Relaxed crystal structures

RbLi3SiO4 (P2), relaxed in r2SCAN:
{"group": "P2", "cell": {"a": 4.744, "b": 4.751, "c": 6.489, "beta": 114.47}, "sites": [["Si", "1a", 0, 0, 0], ["Li", "1a", 0, 0.5032, 0], ["Li", "1c", 0.5, -0.0005, 0], ["Li", "1c", 0.5, 0.5092, 0], ["Rb", "1b", 0, 0.2542, 0.5], ["O", "2e", 0.2911, 0.2164, 0.1342], ["O", "2e", 0.8645, 0.7883, 0.1386]]}

Rb2Li3AlO4 (Ibam), relaxed in r2SCAN:
{"group": "Ibam", "cell": {"a": 4.848, "b": 9.602, "c": 11.352}, "sites": [["Al", "4a", 0, 0, 0.25], ["Li", "4b", 0.5, 0, 0.25], ["Li", "8g", 0, 0.261, 0.25], ["Rb", "8j", 0.2312, 0.3703, 0], ["O", "16k", 0.225, 0.1143, 0.1726]]}

RbLi4AlO4 (C2221), relaxed in r2SCAN:
{"group": "C222_1", "cell": {"a": 20.026, "b": 4.783, "c": 4.785}, "sites": [["Rb", "4b", 0, 0.7419, 0.25], ["Al", "4a", 0.1467, 0, 0], ["Li", "4a", 0.1339, 0.5, 0], ["Li", "4a", 0.1335, 0, 0.5], ["Li", "4a", 0.1562, 0.5, 0.5], ["Li", "4a", 0.2501, 0.5, 0], ["O", "8c", 0.0982, 0.2223, 0.2221], ["O", "8c", 0.1879, 0.2308, 0.7693]]}

RbLi4GaO4 (C2221), relaxed in r2SCAN:
{"group": "C222_1", "cell": {"a": 20.164, "b": 4.821, "c": 4.823}, "sites": [["Rb", "4b", 0, 0.7432, 0.25], ["Ga", "4a", 0.1473, 0, 0], ["Li", "4a", 0.1337, 0.5, 0], ["Li", "4a", 0.1332, 0, 0.5], ["Li", "4a", 0.1524, 0.5, 0.5], ["Li", "4a", 0.2501, 0.5, 0], ["O", "8c", 0.0964, 0.2322, 0.232], ["O", "8c", 0.1889, 0.2408, 0.7592]]}

RbLi3BeO3 (P21), relaxed in r2SCAN:
{"group": "P2_1", "cell": {"a": 4.655, "b": 4.629, "c": 8.038, "beta": 86.72}, "sites": [["Rb", "2a", 0.2503, 0.25, 0.5208], ["Be", "2a", 0.0866, 0.058, 0.1761], ["Li", "2a", 0.5593, -0.0211, 0.1329], ["Li", "2a", 0.0134, 0.529, 0.1225], ["Li", "2a", 0.5137, 0.4793, 0.1485], ["O", "2a", 0.263, 0.2167, 0.0265], ["O", "2a", 0.2388, 0.789, 0.248], ["O", "2a", 0.8124, 0.222, 0.2458]]}

RbLi3BeO3 (Cmcm), relaxed in r2SCAN:
{"group": "Cmcm", "cell": {"a": 3.573, "b": 9.647, "c": 9.693}, "sites": [["Rb", "4a", 0, 0, 0], ["Be", "4c", 0, 0.6058, 0.25], ["Li", "4c", 0, 0.8467, 0.25], ["Li", "8f", 0, 0.2791, 0.091], ["O", "4c", 0, 0.4419, 0.25], ["O", "8f", 0, 0.6977, 0.1152]]}

RbLi3BeO3 (Aem2), relaxed in r2SCAN:
{"group": "Aem2", "cell": {"a": 7.973, "b": 6.329, "c": 6.869}, "sites": [["Rb", "4c", 0.5053, 0.25, 0.25], ["Be", "4c", 0.1745, 0.25, 0.0324], ["Li", "4c", 0.1343, 0.25, 0.4537], ["Li", "8d", 0.139, 0.5293, 0.2275], ["O", "4c", 0.029, 0.25, 0.1926], ["O", "8d", 0.2472, 0.4705, -0.0212]]}

RbLi3BeO3 (Cmmm), relaxed in r2SCAN:
{"group": "Cmmm", "cell": {"a": 6.703, "b": 6.351, "c": 7.861}, "sites": [["Rb", "4h", 0.2472, 0, 0.5], ["Be", "4k", 0, 0, 0.1449], ["Li", "4l", 0, 0.5, 0.1562], ["Li", "8m", 0.25, 0.25, 0.1421], ["O", "4g", 0.2058, 0, 0], ["O", "8n", 0, 0.2231, 0.2445]]}
